Relaxed structures from a DFT study of an adatom of Pd on free-standing monolayer 2H-WSe2

They can include metastable forms and reference structures, such as a clean host or a free molecule. Learned potentials proposed many of the starting structures, and made any amorphous part.

A slab (PdSe72W36, charge -1, net moment 1 μB), relaxed in r2SCAN+rVV10:
109
Lattice="19.7951 0 0 -9.8975 17.143 0 0 0 19" pbc="T T F"
Se 9.898 1.908 7.143
Se 8.248 4.762 7.142
Se 11.548 4.762 7.141
Se -3.299 7.617 7.14
Se 0.001 7.614 7.148
Se 3.3 7.617 7.14
Se 6.601 7.618 7.144
Se 9.898 7.621 7.142
Se 13.195 7.618 7.143
Se -4.951 10.478 7.14
Se -1.65 10.476 7.136
Se 1.651 10.476 7.136
Se 4.952 10.478 7.141
Se -3.304 13.337 7.148
Se 0.001 13.335 7.136
Se 3.305 13.337 7.148
Se -1.652 16.193 7.14
Se 1.653 16.193 7.14
Se 3.292 1.901 7.183
Se 6.593 1.906 7.152
Se 13.203 1.906 7.152
Se 16.504 1.901 7.183
Se -1.648 4.754 7.163
Se 1.649 4.754 7.163
Se 4.947 4.757 7.152
Se 14.849 4.757 7.151
Se 8.252 10.482 7.152
Se 11.544 10.482 7.152
Se -6.605 13.339 7.164
Se 6.606 13.339 7.164
Se 9.898 13.342 7.183
Se -4.956 16.195 7.164
Se 4.957 16.195 7.164
Se 0.001 1.872 7.252
Se -8.276 16.207 7.252
Se 8.277 16.208 7.252
W 6.607 0 8.813
W 13.189 0 8.813
W 4.956 2.861 8.826
W 8.247 2.86 8.807
W 11.549 2.86 8.807
W 14.84 2.862 8.826
W -3.302 5.722 8.813
W 0 5.717 8.822
W 3.303 5.722 8.813
W 6.6 5.712 8.807
W 9.898 5.715 8.804
W 13.196 5.712 8.807
W -4.945 8.573 8.802
W -1.653 8.576 8.802
W 1.654 8.576 8.802
W 4.947 8.574 8.802
W 8.251 8.572 8.807
W 11.545 8.572 8.807
W -6.593 11.422 8.814
W -3.298 11.424 8.803
W 0.001 11.429 8.799
W 3.298 11.424 8.803
W 6.594 11.422 8.814
W 9.898 11.422 8.827
W -4.947 14.285 8.823
W -1.644 14.288 8.803
W 1.645 14.288 8.803
W 4.948 14.285 8.823
W 0 17.14 8.802
W 3.325 0.002 8.855
W 16.471 0.002 8.855
W -1.663 2.879 8.854
W 1.664 2.879 8.855
W -8.236 14.263 8.855
W 8.237 14.263 8.856
W 0.001 0 8.954
Se 3.316 1.915 10.509
Se 6.611 1.906 10.478
Se 9.898 1.905 10.465
Se 13.185 1.906 10.478
Se 16.48 1.915 10.508
Se -1.663 4.799 10.494
Se 1.663 4.799 10.494
Se 4.956 4.773 10.478
Se 8.251 4.764 10.469
Se 11.545 4.764 10.468
Se 14.84 4.773 10.478
Se -3.301 7.629 10.469
Se 0 7.634 10.468
Se 3.302 7.629 10.469
Se 6.599 7.619 10.465
Se 9.898 7.616 10.469
Se 13.197 7.62 10.465
Se -4.941 10.47 10.469
Se -1.647 10.478 10.464
Se 1.647 10.478 10.464
Se 4.942 10.47 10.47
Se 8.243 10.466 10.478
Se 11.553 10.466 10.478
Se -6.573 13.304 10.495
Se -3.286 13.327 10.469
Se 0.001 13.331 10.464
Se 3.287 13.327 10.469
Se 6.574 13.304 10.495
Se 9.898 13.315 10.509
Se -4.91 16.185 10.495
Se -1.64 16.188 10.47
Se 1.641 16.188 10.47
Se 4.911 16.185 10.494
Se 0.001 2.05 10.567
Se -8.122 16.119 10.567
Se 8.123 16.119 10.568
Pd 0.001 0.002 11.864

A slab (PdSe72W36, charge -1, net moment 1 μB), relaxed in r2SCAN+rVV10:
109
Lattice="19.7951 0 0 -9.8975 17.143 0 0 0 19" pbc="T T F"
Se -0.011 1.898 6.973
Se 3.3 1.906 6.961
Se 6.601 1.901 6.961
Se 9.897 1.902 6.962
Se 13.196 1.905 6.961
Se 16.507 1.898 6.975
Se -1.649 4.751 6.977
Se 1.652 4.762 6.961
Se 4.949 4.762 6.962
Se 8.249 4.763 6.959
Se 11.548 4.761 6.963
Se 14.846 4.761 6.962
Se -3.295 7.612 6.97
Se -0.003 7.613 6.97
Se 3.298 7.622 6.962
Se 6.6 7.619 6.959
Se 9.897 7.618 6.959
Se 13.199 7.622 6.962
Se -4.947 10.476 6.967
Se -1.649 10.477 6.966
Se 1.649 10.477 6.967
Se 4.946 10.476 6.963
Se 8.248 10.476 6.963
Se 11.551 10.476 6.962
Se -6.602 13.338 6.969
Se -3.297 13.332 6.965
Se -0.001 13.332 6.966
Se 3.303 13.339 6.971
Se 6.599 13.332 6.962
Se 9.897 13.332 6.962
Se -8.257 16.195 6.976
Se -4.955 16.19 6.969
Se -1.649 16.189 6.966
Se 1.657 16.19 6.97
Se 4.959 16.195 6.978
Se 8.249 16.203 6.974
W 3.294 0.006 8.634
W 6.598 -0.001 8.629
W 9.899 -0.001 8.63
W 13.203 0.007 8.635
W 1.65 2.857 8.617
W 4.955 2.856 8.625
W 8.248 2.859 8.626
W 11.543 2.855 8.626
W 14.844 2.857 8.618
W 0.004 5.706 8.634
W 3.302 5.719 8.625
W 6.601 5.715 8.625
W 9.896 5.715 8.625
W 13.196 5.719 8.626
W 16.494 5.705 8.635
W -4.947 8.571 8.63
W -1.649 8.575 8.633
W 1.649 8.571 8.63
W 4.951 8.57 8.627
W 8.249 8.569 8.625
W 11.546 8.57 8.627
W -6.598 11.429 8.63
W -3.297 11.429 8.632
W -0.001 11.429 8.632
W 3.3 11.429 8.631
W 6.596 11.424 8.626
W 9.901 11.424 8.626
W -4.945 14.283 8.632
W -1.649 14.284 8.632
W 1.647 14.284 8.633
W 4.958 14.286 8.635
W 8.247 14.286 8.619
W 11.539 14.287 8.634
W 16.506 0.005 8.654
W 19.787 0.005 8.653
W 18.147 2.846 8.654
Se 3.299 1.912 10.293
Se 6.599 1.905 10.293
Se 9.897 1.905 10.293
Se 13.198 1.912 10.295
Se -1.649 4.761 10.308
Se 1.657 4.757 10.294
Se 4.951 4.762 10.287
Se 8.249 4.764 10.292
Se 11.547 4.762 10.288
Se 14.84 4.756 10.295
Se -3.299 7.615 10.295
Se 0.001 7.615 10.295
Se 3.301 7.619 10.294
Se 6.602 7.617 10.293
Se 9.896 7.617 10.293
Se 13.196 7.619 10.294
Se -4.949 10.476 10.294
Se -1.649 10.478 10.3
Se 1.651 10.475 10.295
Se 4.95 10.475 10.294
Se 8.249 10.474 10.288
Se 11.548 10.475 10.294
Se -6.601 13.335 10.295
Se -3.297 13.332 10.299
Se -0.002 13.332 10.3
Se 3.303 13.335 10.296
Se 6.606 13.33 10.296
Se 9.891 13.33 10.294
Se -8.247 16.19 10.307
Se -4.951 16.192 10.294
Se -1.649 16.191 10.294
Se 1.653 16.193 10.295
Se 4.95 16.19 10.308
Se -0.011 1.898 10.352
Se 16.507 1.898 10.352
Se 8.249 16.205 10.352
Pd 18.145 0.965 12.041

A slab (PdSe72W36, charge -1, net moment 1 μB), relaxed in HSE06:
109
Lattice="19.7233 0 0 -9.8616 17.0809 0 0 0 19" pbc="T T F"
Se -0.012 1.891 6.916
Se 3.285 1.901 6.916
Se 6.575 1.896 6.916
Se 9.861 1.896 6.916
Se 13.151 1.901 6.916
Se 16.448 1.891 6.917
Se -1.643 4.737 6.925
Se 1.646 4.742 6.916
Se 4.931 4.745 6.917
Se 8.218 4.746 6.914
Se 11.506 4.745 6.917
Se 14.791 4.742 6.916
Se -3.285 7.586 6.923
Se -0.002 7.586 6.922
Se 3.286 7.593 6.916
Se 6.575 7.591 6.914
Se 9.861 7.591 6.914
Se 13.15 7.593 6.916
Se -4.93 10.439 6.921
Se -1.643 10.44 6.92
Se 1.643 10.439 6.921
Se 4.929 10.439 6.916
Se 8.218 10.439 6.917
Se 11.508 10.439 6.916
Se -6.578 13.29 6.922
Se -3.286 13.284 6.92
Se -0.001 13.284 6.92
Se 3.291 13.29 6.922
Se 6.578 13.285 6.916
Se 9.858 13.285 6.916
Se -8.224 16.136 6.925
Se -4.936 16.133 6.922
Se -1.644 16.131 6.921
Se 1.649 16.132 6.923
Se 4.937 16.135 6.925
Se 8.218 16.146 6.916
W 3.282 0.007 8.582
W 6.574 0 8.58
W 9.863 0 8.58
W 13.154 0.007 8.582
W 16.447 0.006 8.594
W 19.713 0.006 8.594
W 1.636 2.843 8.57
W 4.935 2.846 8.576
W 8.218 2.848 8.578
W 11.502 2.846 8.577
W 14.799 2.843 8.57
W 18.08 2.834 8.594
W 0.004 5.686 8.582
W 3.289 5.697 8.577
W 6.576 5.694 8.576
W 9.86 5.694 8.576
W 13.148 5.697 8.577
W 16.433 5.686 8.582
W -4.93 8.54 8.58
W -1.643 8.544 8.582
W 1.643 8.54 8.58
W 4.932 8.54 8.578
W 8.218 8.539 8.576
W 11.504 8.54 8.578
W -6.575 11.388 8.58
W -3.286 11.388 8.582
W -0.001 11.388 8.582
W 3.288 11.388 8.58
W 6.573 11.385 8.577
W 9.864 11.384 8.577
W -4.928 14.233 8.582
W -1.644 14.233 8.582
W 1.641 14.233 8.582
W 4.94 14.235 8.582
W 8.218 14.243 8.57
W 11.497 14.235 8.582
Se 3.283 1.905 10.24
Se 6.574 1.898 10.241
Se 9.862 1.899 10.241
Se 13.153 1.905 10.241
Se -1.643 4.743 10.247
Se 1.648 4.737 10.241
Se 4.931 4.745 10.235
Se 8.218 4.747 10.24
Se 11.505 4.745 10.236
Se 14.789 4.737 10.241
Se -3.287 7.586 10.24
Se 0.001 7.586 10.24
Se 3.288 7.591 10.241
Se 6.577 7.59 10.24
Se 9.86 7.59 10.24
Se 13.149 7.591 10.241
Se -4.932 10.438 10.241
Se -1.643 10.44 10.246
Se 1.645 10.438 10.241
Se 4.932 10.438 10.241
Se 8.218 10.438 10.236
Se 11.505 10.439 10.241
Se -6.579 13.288 10.24
Se -3.286 13.284 10.246
Se -0.001 13.284 10.246
Se 3.292 13.287 10.24
Se 6.583 13.285 10.241
Se 9.853 13.286 10.24
Se -8.219 16.133 10.247
Se -4.935 16.135 10.24
Se -1.644 16.133 10.241
Se 1.648 16.135 10.24
Se 4.932 16.133 10.247
Se -0.027 1.882 10.292
Se 16.463 1.882 10.292
Se 8.218 16.163 10.292
Pd 18.083 0.951 12.086

A slab (PdSe72W36, charge -2), relaxed in r2SCAN+rVV10:
109
Lattice="19.7951 0 0 -9.8975 17.143 0 0 0 19" pbc="T T F"
Se -0.025 1.889 6.946
Se 3.296 1.912 6.944
Se 6.601 1.898 6.937
Se 9.896 1.9 6.94
Se 13.198 1.908 6.937
Se 1.654 4.753 6.945
Se 4.95 4.762 6.938
Se 8.249 4.766 6.93
Se 11.549 4.761 6.94
Se 14.845 4.753 6.944
Se 3.295 7.623 6.936
Se 6.603 7.618 6.93
Se 9.895 7.617 6.929
Se 13.201 7.623 6.939
Se -4.946 10.477 6.949
Se -1.649 10.48 6.945
Se 1.648 10.477 6.949
Se 4.944 10.476 6.94
Se 8.249 10.478 6.94
Se 11.553 10.477 6.94
Se -3.294 13.33 6.944
Se -0.006 13.329 6.943
Se 6.603 13.333 6.939
Se 9.891 13.336 6.944
Se -1.649 16.187 6.948
Se 16.52 1.892 6.955
Se -1.647 4.742 6.965
Se -3.293 7.606 6.952
Se -0.006 7.608 6.953
Se -6.606 13.344 6.952
Se 3.305 13.344 6.954
Se -8.264 16.201 6.965
Se -4.961 16.189 6.954
Se 1.663 16.189 6.954
Se 4.967 16.2 6.967
Se 8.25 16.216 6.955
W 3.291 0.015 8.616
W 6.597 -0.001 8.609
W 13.207 0.018 8.616
W 1.628 2.842 8.597
W 14.852 2.841 8.596
W 18.153 2.834 8.65
W 4.962 2.859 8.602
W 8.245 2.862 8.602
W 11.542 2.855 8.602
W 0.008 5.699 8.617
W 3.308 5.725 8.602
W 6.604 5.717 8.599
W 9.895 5.718 8.599
W 13.194 5.722 8.602
W 16.493 5.698 8.617
W -4.944 8.57 8.609
W -1.652 8.578 8.615
W 1.649 8.569 8.609
W 4.952 8.564 8.602
W 8.25 8.566 8.599
W 11.54 8.566 8.602
W -6.596 11.433 8.609
W -3.295 11.43 8.614
W -0.003 11.431 8.614
W 3.299 11.432 8.609
W 6.595 11.424 8.603
W 9.903 11.423 8.603
W -4.943 14.278 8.615
W -1.649 14.281 8.614
W 1.638 14.277 8.615
W 4.968 14.285 8.617
W 8.241 14.298 8.597
W 11.532 14.289 8.617
W 0.003 17.14 8.609
W 16.519 0.012 8.651
W 19.778 0.017 8.65
Se 3.298 1.921 10.274
Se 6.6 1.905 10.273
Se 9.896 1.906 10.27
Se 13.196 1.917 10.28
Se 14.836 4.749 10.272
Se -1.647 4.762 10.295
Se 1.663 4.751 10.273
Se 4.954 4.764 10.262
Se 8.249 4.77 10.27
Se 11.545 4.764 10.261
Se -3.3 7.61 10.275
Se 0.001 7.611 10.274
Se 3.301 7.619 10.274
Se 6.607 7.615 10.271
Se 9.891 7.615 10.272
Se 13.196 7.619 10.272
Se -4.95 10.475 10.273
Se -1.649 10.481 10.286
Se 1.652 10.475 10.273
Se 4.949 10.472 10.27
Se 8.249 10.473 10.262
Se 11.548 10.474 10.271
Se -6.605 13.336 10.276
Se -3.294 13.33 10.286
Se -0.007 13.329 10.288
Se 3.306 13.337 10.274
Se 6.61 13.327 10.279
Se 9.883 13.33 10.274
Se -8.246 16.191 10.295
Se -4.954 16.193 10.273
Se -1.649 16.192 10.273
Se 1.657 16.193 10.273
Se 4.948 16.19 10.293
Se -0.022 1.891 10.37
Se 16.519 1.893 10.363
Se 8.25 16.216 10.364
Pd 18.151 0.956 12.071

A slab (PdSe72W36, charge -2, net moment 2 μB), relaxed in r2SCAN+rVV10:
109
Lattice="19.7951 0 0 -9.8975 17.143 0 0 0 19" pbc="T T F"
Se -0.011 1.898 6.974
Se 3.299 1.906 6.961
Se 6.6 1.902 6.96
Se 9.897 1.902 6.961
Se 13.198 1.906 6.96
Se 16.506 1.9 6.977
Se -1.648 4.749 6.98
Se 1.651 4.761 6.961
Se 4.949 4.762 6.962
Se 8.249 4.763 6.956
Se 11.548 4.762 6.962
Se 14.847 4.762 6.96
Se -3.295 7.612 6.97
Se -0.003 7.612 6.972
Se 3.298 7.622 6.959
Se 6.598 7.62 6.957
Se 9.899 7.619 6.956
Se 13.2 7.622 6.961
Se -4.946 10.477 6.969
Se -1.649 10.478 6.966
Se 1.648 10.478 6.969
Se 4.947 10.477 6.959
Se 8.249 10.479 6.962
Se 11.551 10.478 6.96
Se -6.602 13.341 6.97
Se -3.299 13.334 6.968
Se 0 13.333 6.966
Se 3.304 13.341 6.972
Se 6.6 13.334 6.96
Se 9.897 13.334 6.962
Se -8.259 16.198 6.981
Se -4.956 16.191 6.97
Se -1.649 16.19 6.969
Se 1.658 16.192 6.97
Se 4.962 16.197 6.98
Se 8.249 16.205 6.974
W 3.297 0.008 8.633
W 6.595 0.001 8.627
W 9.902 0 8.627
W 13.202 0.009 8.632
W 1.649 2.857 8.616
W 4.954 2.855 8.622
W 8.248 2.86 8.622
W 11.546 2.855 8.622
W 14.843 2.859 8.616
W 0.006 5.705 8.633
W 3.299 5.721 8.622
W 6.604 5.716 8.62
W 9.894 5.717 8.62
W 13.199 5.719 8.622
W 16.492 5.706 8.633
W -4.946 8.569 8.627
W -1.651 8.576 8.631
W 1.652 8.569 8.627
W 4.948 8.573 8.622
W 8.25 8.568 8.62
W 11.545 8.572 8.622
W -6.6 11.432 8.627
W -3.294 11.43 8.631
W -0.003 11.432 8.63
W 3.303 11.429 8.627
W 6.593 11.428 8.622
W 9.903 11.427 8.622
W -4.948 14.287 8.631
W -1.648 14.283 8.631
W 1.646 14.286 8.631
W 4.961 14.286 8.632
W 8.247 14.287 8.616
W 11.54 14.286 8.633
W 16.51 0.006 8.654
W 19.783 0.009 8.655
W 18.148 2.843 8.655
Se 3.299 1.914 10.29
Se 6.6 1.907 10.288
Se 9.898 1.907 10.287
Se 13.198 1.913 10.291
Se 16.504 1.901 10.348
Se -1.648 4.762 10.304
Se 1.658 4.757 10.291
Se 4.952 4.763 10.279
Se 8.249 4.766 10.285
Se 11.545 4.764 10.279
Se 14.84 4.757 10.291
Se -3.3 7.615 10.291
Se 0.002 7.615 10.289
Se 3.302 7.62 10.289
Se 6.6 7.619 10.283
Se 9.896 7.618 10.285
Se 13.196 7.62 10.287
Se -4.949 10.476 10.288
Se -1.649 10.478 10.296
Se 1.651 10.477 10.288
Se 4.951 10.475 10.288
Se 8.249 10.475 10.279
Se 11.547 10.475 10.288
Se -6.602 13.336 10.291
Se -3.299 13.334 10.295
Se 0 13.333 10.296
Se 3.304 13.336 10.289
Se 6.607 13.33 10.291
Se 9.89 13.33 10.29
Se -8.249 16.192 10.303
Se -4.951 16.194 10.292
Se -1.649 16.193 10.288
Se 1.654 16.194 10.291
Se 4.95 16.191 10.303
Se -0.008 1.899 10.351
Se 8.249 16.202 10.351
Pd 18.144 0.954 12.044

A slab (PdSe72W36, charge -2), relaxed in HSE06:
109
Lattice="19.7233 0 0 -9.8616 17.0809 0 0 0 19" pbc="T T F"
Se -0.027 1.881 6.891
Se 3.279 1.907 6.899
Se 6.576 1.894 6.892
Se 9.861 1.895 6.894
Se 13.155 1.904 6.894
Se 16.463 1.883 6.898
Se -1.642 4.726 6.914
Se 1.649 4.734 6.897
Se 4.932 4.745 6.895
Se 8.219 4.748 6.887
Se 11.507 4.744 6.896
Se 14.791 4.734 6.897
Se -3.282 7.579 6.904
Se -0.005 7.58 6.905
Se 3.285 7.594 6.892
Se 6.579 7.59 6.887
Se 9.859 7.589 6.887
Se 13.152 7.594 6.894
Se -4.929 10.439 6.901
Se -1.643 10.442 6.896
Se 1.643 10.438 6.901
Se 4.928 10.439 6.893
Se 8.219 10.438 6.895
Se 11.509 10.439 6.893
Se -6.582 13.295 6.904
Se -3.284 13.283 6.896
Se -0.004 13.282 6.895
Se 3.294 13.295 6.905
Se 6.585 13.286 6.895
Se 9.85 13.289 6.899
Se -8.233 16.141 6.914
Se -4.943 16.133 6.904
Se -1.643 16.13 6.901
Se 1.656 16.133 6.904
Se 4.948 16.14 6.915
Se 8.22 16.163 6.894
W 1.613 2.833 8.549
W 14.811 2.833 8.548
W 8.212 14.263 8.549
W 3.278 0.014 8.564
W 6.573 -0.001 8.558
W 13.159 0.016 8.563
W 16.463 0.011 8.593
W 19.702 0.015 8.592
W 4.941 2.848 8.554
W 11.501 2.846 8.554
W 18.085 2.819 8.592
W 8.216 2.852 8.554
W 0.01 5.678 8.563
W 3.294 5.7 8.554
W 6.579 5.695 8.552
W 9.859 5.696 8.552
W 13.147 5.699 8.554
W 16.43 5.678 8.564
W -4.927 8.538 8.558
W -1.645 8.548 8.562
W 1.643 8.538 8.558
W 4.935 8.537 8.554
W 8.22 8.536 8.552
W 11.5 8.538 8.554
W -6.574 11.39 8.558
W -3.284 11.389 8.561
W -0.002 11.389 8.561
W 3.288 11.39 8.558
W 6.572 11.381 8.554
W 9.866 11.38 8.554
W -4.925 14.23 8.562
W -1.643 14.23 8.561
W 1.635 14.23 8.562
W 4.95 14.233 8.563
W 11.489 14.236 8.564
W 0.003 17.079 8.558
Se 3.28 1.913 10.219
Se 6.575 1.898 10.22
Se 9.862 1.899 10.218
Se 13.155 1.91 10.223
Se -1.642 4.744 10.234
Se 1.654 4.732 10.222
Se 4.934 4.746 10.211
Se 11.505 4.745 10.21
Se 14.785 4.731 10.221
Se 8.219 4.751 10.219
Se -3.287 7.582 10.219
Se 0 7.583 10.218
Se 3.288 7.591 10.219
Se 6.581 7.588 10.219
Se 9.856 7.588 10.22
Se 13.149 7.591 10.218
Se -4.932 10.437 10.218
Se -1.643 10.443 10.229
Se 1.646 10.437 10.218
Se 4.932 10.437 10.218
Se 8.219 10.436 10.211
Se 11.505 10.438 10.22
Se -6.582 13.289 10.219
Se -3.283 13.283 10.229
Se -0.005 13.282 10.229
Se 3.295 13.29 10.217
Se 6.589 13.283 10.223
Se 9.845 13.286 10.219
Se -8.218 16.133 10.235
Se -4.938 16.136 10.218
Se -1.643 16.134 10.218
Se 1.652 16.136 10.218
Se 4.932 16.131 10.233
Se -0.039 1.874 10.312
Se 16.475 1.876 10.306
Se 8.22 16.177 10.311
Pd 18.084 0.947 12.113

A slab (PdSe72W36, charge +1, net moment 1 μB), relaxed in HSE06:
109
Lattice="19.7233 0 0 -9.8616 17.0809 0 0 0 19" pbc="T T F"
Se -0.002 1.895 7.04
Se 3.297 1.903 6.992
Se 6.578 1.9 6.997
Se 9.863 1.898 6.993
Se 13.15 1.899 7.001
Se 16.433 1.899 7.011
Se -1.647 4.734 7.019
Se 1.644 4.739 7.014
Se 4.934 4.747 6.997
Se 8.222 4.747 6.991
Se 11.507 4.745 6.995
Se 14.792 4.743 7.005
Se -3.289 7.588 7.004
Se -0.004 7.584 7.005
Se 3.285 7.591 6.995
Se 6.575 7.593 6.992
Se 9.863 7.592 6.995
Se 13.149 7.591 7
Se -4.935 10.438 7.004
Se -1.649 10.436 7.002
Se 1.639 10.435 6.997
Se 4.928 10.437 6.993
Se 8.219 10.438 7
Se 11.504 10.438 7.004
Se -6.586 13.288 7.02
Se -3.297 13.286 7.005
Se -0.006 13.283 6.997
Se 3.284 13.284 6.996
Se 6.572 13.283 7.001
Se 9.861 13.281 7.009
Se -8.221 16.132 7.04
Se -4.936 16.136 7.015
Se -1.645 16.131 6.996
Se 1.641 16.13 6.994
Se 4.928 16.132 7.001
Se 8.222 16.134 7.03
W 0.004 0.001 8.688
W 3.296 0.037 8.679
W 6.582 0.004 8.663
W 9.861 0 8.656
W 16.418 0.003 8.675
W 1.679 2.837 8.678
W 11.503 2.848 8.658
W 14.788 2.848 8.671
W 18.061 2.84 8.692
W 4.937 2.85 8.664
W 8.222 2.851 8.656
W -0.002 5.691 8.676
W 3.294 5.699 8.662
W 6.58 5.695 8.655
W 9.863 5.694 8.656
W 13.146 5.694 8.663
W 16.431 5.693 8.672
W -1.646 8.538 8.666
W 1.642 8.537 8.661
W 4.93 8.54 8.656
W 8.218 8.538 8.657
W 11.504 8.538 8.663
W 14.79 8.539 8.665
W -3.291 11.387 8.666
W -0.003 11.386 8.66
W 3.284 11.384 8.657
W 6.569 11.382 8.66
W 9.86 11.382 8.67
W 13.146 11.382 8.672
W -4.934 14.234 8.677
W -1.647 14.235 8.662
W 1.639 14.233 8.657
W 4.926 14.232 8.662
W 8.213 14.216 8.673
W 11.487 14.22 8.692
W 3.281 17.079 8.661
Se 6.588 1.904 10.322
Se 9.862 1.898 10.319
Se 13.137 1.896 10.324
Se 16.412 1.895 10.345
Se 8.222 4.747 10.319
Se 11.501 4.744 10.322
Se 14.783 4.748 10.332
Se -1.653 4.756 10.339
Se 1.659 4.755 10.329
Se 4.942 4.754 10.322
Se -3.291 7.594 10.33
Se 0.001 7.596 10.33
Se 3.29 7.596 10.323
Se 6.574 7.591 10.318
Se 9.859 7.588 10.322
Se 13.146 7.59 10.326
Se -4.93 10.434 10.33
Se -1.644 10.438 10.326
Se 1.642 10.437 10.321
Se 4.925 10.434 10.32
Se 8.21 10.429 10.324
Se 11.503 10.428 10.331
Se -6.57 13.271 10.339
Se -3.284 13.284 10.33
Se -0.002 13.284 10.321
Se 3.28 13.281 10.32
Se 6.559 13.27 10.328
Se 9.845 13.265 10.345
Se -4.914 16.141 10.329
Se -1.638 16.133 10.323
Se 1.637 16.129 10.321
Se 4.91 16.125 10.329
Se 8.174 16.105 10.334
Se 3.316 1.916 10.351
Se 0.018 1.95 10.352
Se -8.165 16.12 10.353
Pd 0.152 0.079 12.009

A slab (PdSe72W36), relaxed in HSE06:
109
Lattice="19.7233 0 0 -9.8616 17.0809 0 0 0 19" pbc="T T F"
Se 0.004 1.9 6.942
Se 3.289 1.898 6.94
Se 6.575 1.897 6.94
Se 9.861 1.897 6.94
Se 13.147 1.898 6.94
Se 16.433 1.9 6.942
Se -1.644 4.748 6.937
Se 1.645 4.746 6.94
Se 4.931 4.745 6.94
Se 8.218 4.744 6.94
Se 11.505 4.745 6.941
Se 14.791 4.746 6.94
Se -3.287 7.592 6.941
Se 0 7.592 6.941
Se 3.287 7.592 6.94
Se 6.574 7.591 6.94
Se 9.862 7.591 6.94
Se 13.149 7.592 6.94
Se -4.93 10.438 6.941
Se -1.643 10.439 6.94
Se 1.643 10.439 6.94
Se 4.93 10.438 6.94
Se 8.218 10.438 6.94
Se 11.506 10.438 6.94
Se -6.574 13.285 6.941
Se -3.287 13.285 6.94
Se 0 13.285 6.94
Se 3.287 13.285 6.941
Se 6.574 13.283 6.94
Se 9.862 13.283 6.94
Se -8.215 16.13 6.937
Se -4.931 16.132 6.941
Se -1.643 16.132 6.941
Se 1.644 16.132 6.941
Se 4.929 16.13 6.938
Se 8.218 16.128 6.942
W 0.003 -0.001 8.597
W 3.286 -0.001 8.601
W 6.575 0 8.602
W 9.862 0 8.602
W 13.15 0 8.602
W 16.434 -0.001 8.598
W -1.643 2.849 8.597
W 1.649 2.85 8.601
W 4.932 2.846 8.602
W 8.218 2.846 8.602
W 11.504 2.846 8.602
W 14.788 2.85 8.601
W -3.286 5.693 8.602
W -0.001 5.693 8.601
W 3.288 5.695 8.601
W 6.575 5.694 8.601
W 9.862 5.694 8.602
W 13.149 5.695 8.602
W -4.931 8.541 8.602
W -1.644 8.541 8.602
W 1.644 8.541 8.602
W 4.931 8.54 8.601
W 8.218 8.54 8.601
W 11.506 8.54 8.602
W -6.574 11.387 8.602
W -3.287 11.387 8.602
W 0 11.387 8.602
W 3.287 11.387 8.602
W 6.574 11.386 8.602
W 9.863 11.386 8.602
W -8.218 14.235 8.601
W -4.93 14.234 8.602
W -1.643 14.234 8.602
W 1.644 14.234 8.602
W 4.931 14.235 8.602
W 8.218 14.228 8.601
Se -0.013 1.89 10.273
Se 3.288 1.897 10.263
Se 6.575 1.897 10.263
Se 9.861 1.897 10.263
Se 13.148 1.897 10.263
Se 16.45 1.89 10.273
Se -1.643 4.742 10.262
Se 1.644 4.746 10.263
Se 4.931 4.745 10.263
Se 8.218 4.745 10.263
Se 11.505 4.745 10.263
Se 14.793 4.746 10.263
Se -3.287 7.591 10.263
Se 0 7.591 10.263
Se 3.287 7.592 10.263
Se 6.574 7.591 10.263
Se 9.862 7.591 10.263
Se 13.149 7.592 10.264
Se -4.93 10.438 10.263
Se -1.643 10.438 10.263
Se 1.644 10.438 10.263
Se 4.93 10.438 10.263
Se 8.218 10.438 10.263
Se 11.506 10.438 10.263
Se -6.575 13.285 10.263
Se -3.287 13.285 10.263
Se 0 13.285 10.263
Se 3.288 13.286 10.263
Se 6.574 13.285 10.263
Se 9.863 13.284 10.263
Se -8.22 16.133 10.262
Se -4.931 16.132 10.263
Se -1.643 16.132 10.263
Se 1.644 16.132 10.263
Se 4.934 16.133 10.262
Se 8.218 16.147 10.273
Pd 18.083 0.95 12.063
